Relaxed structures: Ta3ReSe8

The amount of As in Ta3ReSe8 was varied, by putting it in place of one Se atom (site 3 of 4) in cells of 24 and 12 atoms. In each cell the atoms and the lattice relaxed.

As substituting for Se (site 3 of 4) in Ta3ReSe8 (Imm2), 6.25% As, relaxed in r2SCAN+rVV10:
24
Lattice="3.4095 -0.0028 -5.884 3.3982 0.0006 5.8774 -1.6949 -12.8803 -2.9425" pbc="T T T"
Se 1.712 -11.293 -6.847
Se 1.716 -8.045 -4.92
Se 1.706 -4.777 -4.908
Se 3.413 -11.25 -3.984
Se 0.012 -11.249 -3.981
Se 3.409 -1.648 -3.908
Ta 1.676 -6.427 -2.904
Re 1.706 -0.031 -2.944
Se -0.008 -8.117 -1.963
Se 3.421 -8.086 -1.975
Se 3.408 -4.767 -1.967
Se 0.002 -4.73 -1.964
Se 1.708 -11.293 -0.968
Se 1.704 -1.686 -1.033
Se 5.108 -1.687 -1.04
Ta 0.092 -6.393 -0.017
Ta 3.327 -6.403 0.006
Ta 0.002 -0.026 -0.016
Ta 3.406 -0.029 -0.02
Se 1.699 -8.144 0.974
As 1.682 -4.674 1.008
Se 3.399 -1.647 1.973
Ta 1.729 -6.396 2.864
Re 1.7 -0.029 2.935

As substituting for Se (site 3 of 4) in Ta3ReSe8 (Imm2), 6.25% As, relaxed in rVV10:
24
Lattice="3.4516 0 -5.9706 3.4513 0.0002 5.9704 -1.726 -12.8723 -2.9855" pbc="T T T"
Se 1.725 -11.24 -6.951
Se 1.726 -8.104 -4.993
Se 1.726 -4.717 -4.978
Se 0.002 -11.201 -4.033
Se 3.449 -11.201 -4.033
Se 3.455 -1.671 -3.971
Ta 1.725 -6.434 -2.988
Re 1.732 -0.021 -2.986
Re 5.171 -0.02 -2.987
Se -0.008 -8.129 -1.986
Se 3.459 -8.127 -1.987
Se -0.003 -4.737 -1.998
Se 3.455 -4.738 -1.998
Se 1.726 -11.247 -0.977
Se 1.726 -1.709 -1.042
Se 5.177 -1.707 -1.047
Ta 0.059 -6.396 0.027
Ta 3.393 -6.396 0.027
Ta 3.451 -0.019 -0.017
Se 1.726 -8.171 0.985
As 1.725 -4.641 0.998
Se 3.448 -1.667 2.006
Ta 1.727 -6.413 2.915
Ta 3.451 -0.017 5.952

As substituting for Se (site 3 of 4) in Ta3ReSe8 (Imm2), 12.5% As, relaxed in r2SCAN+rVV10:
12
Lattice="-3.3865 0 0 0 -0.0102 -5.9096 1.6932 -12.8224 -2.9773" pbc="T T T"
Se -1.693 -11.262 -6.889
Ta 0 -6.332 -5.858
Ta 0 -0.058 -5.91
Se -1.693 -8.085 -4.966
As -1.693 -4.647 -4.957
Se 0 -11.214 -4.011
Se 0 -1.675 -3.913
Ta -1.693 -6.366 -3.047
Re -1.693 -0.058 -2.944
Se 0 -8.032 -1.983
Se 0 -4.731 -2.006
Se -1.693 -1.709 -1.022

As substituting for Se (site 3 of 4) in Ta3ReSe8 (Imm2), 12.5% As, relaxed in rVV10:
12
Lattice="-3.4279 0 0 0 -0.0085 -5.9993 1.7139 -12.857 -3.0187" pbc="T T T"
Se -1.714 -11.249 -6.992
Ta 0 -6.371 -5.953
Ta 0 -0.041 -5.999
Se -1.714 -8.148 -5.044
As -1.714 -4.624 -5.025
Se 0 -11.203 -4.062
Se 0 -1.692 -3.974
Ta -1.714 -6.401 -3.097
Re -1.714 -0.041 -2.985
Se 0 -8.098 -2.009
Se 0 -4.737 -2.034
Se -1.714 -1.726 -1.033
